Relaxed crystal structures

InBr (Fm-3m), relaxed in optB86b-vdW:
{"group": "Fm-3m", "cell": {"a": 6.573}, "sites": [["In", "4a", 0, 0, 0], ["Br", "4b", 0.5, 0.5, 0.5]]}

InBr (P4/nmm), relaxed in optB86b-vdW:
{"group": "P4/nmm", "origin": 1, "cell": {"a": 5.565, "c": 3.968}, "sites": [["In", "2c", 0, 0.5, 0.4393], ["Br", "2a", 0, 0, 0]]}

InSBr (Pmmn), relaxed in optB86b-vdW:
{"group": "Pmmn", "origin": 2, "cell": {"a": 3.807, "b": 5.368, "c": 7.747}, "sites": [["In", "2b", 0.25, 0.75, 0.1304], ["S", "2a", 0.25, 0.25, 0.0978], ["Br", "2a", 0.25, 0.25, 0.6194]]}

InS (Pnnm), relaxed in optB86b-vdW:
{"group": "Pnnm", "cell": {"a": 4.377, "b": 10.814, "c": 3.982}, "sites": [["In", "4g", 0.1168, 0.1203, 0], ["S", "4g", -0.0083, 0.3494, 0]]}

InS (C2/m), relaxed in optB86b-vdW:
{"group": "C2/m", "cell": {"a": 11.691, "b": 3.982, "c": 4.303, "beta": 110.88}, "sites": [["In", "4i", 0.1178, 0, -0.0095], ["S", "4i", 0.3452, 0, 0.3551]]}

In2S2Br (C2/m), relaxed in optB86b-vdW:
{"group": "C2/m", "cell": {"a": 29.553, "b": 4.041, "c": 4.531, "beta": 96.42}, "sites": [["In", "4i", 0.0438, 0, 0.9079], ["In", "4i", 0.6365, 0, 0.441], ["S", "4i", 0.1276, 0, 0.1036], ["S", "4i", 0.5551, 0, 0.5631], ["Br", "4i", 0.7107, 0, 0.7556]]}

InS (C2/m), relaxed in rev-vdW-DF2:
{"group": "C2/m", "cell": {"a": 11.474, "b": 3.944, "c": 13.399, "beta": 90.36}, "sites": [["In", "4i", 0.8798, 0, 0.9896], ["In", "4i", 0.0254, 0, 0.299], ["In", "4i", 0.2641, 0, 0.3388], ["S", "4i", 0.7073, 0, 0.1104], ["S", "4i", 0.8608, 0, 0.4301], ["S", "4i", 0.4313, 0, 0.2066]]}

In2S3 (P-3m1), relaxed in optB86b-vdW:
{"group": "P-3m1", "cell": {"a": 3.817, "c": 9.06}, "sites": [["In", "2d", "1/3", "2/3", 0.1969], ["S", "1a", 0, 0, 0], ["S", "2d", "1/3", "2/3", 0.6663]]}

InS (C2/m), relaxed in r2SCAN+rVV10:
{"group": "C2/m", "cell": {"a": 11.596, "b": 3.958, "c": 4.378, "beta": 110.71}, "sites": [["In", "4i", 0.1165, 0, -0.0204], ["S", "4i", 0.3428, 0, 0.3472]]}
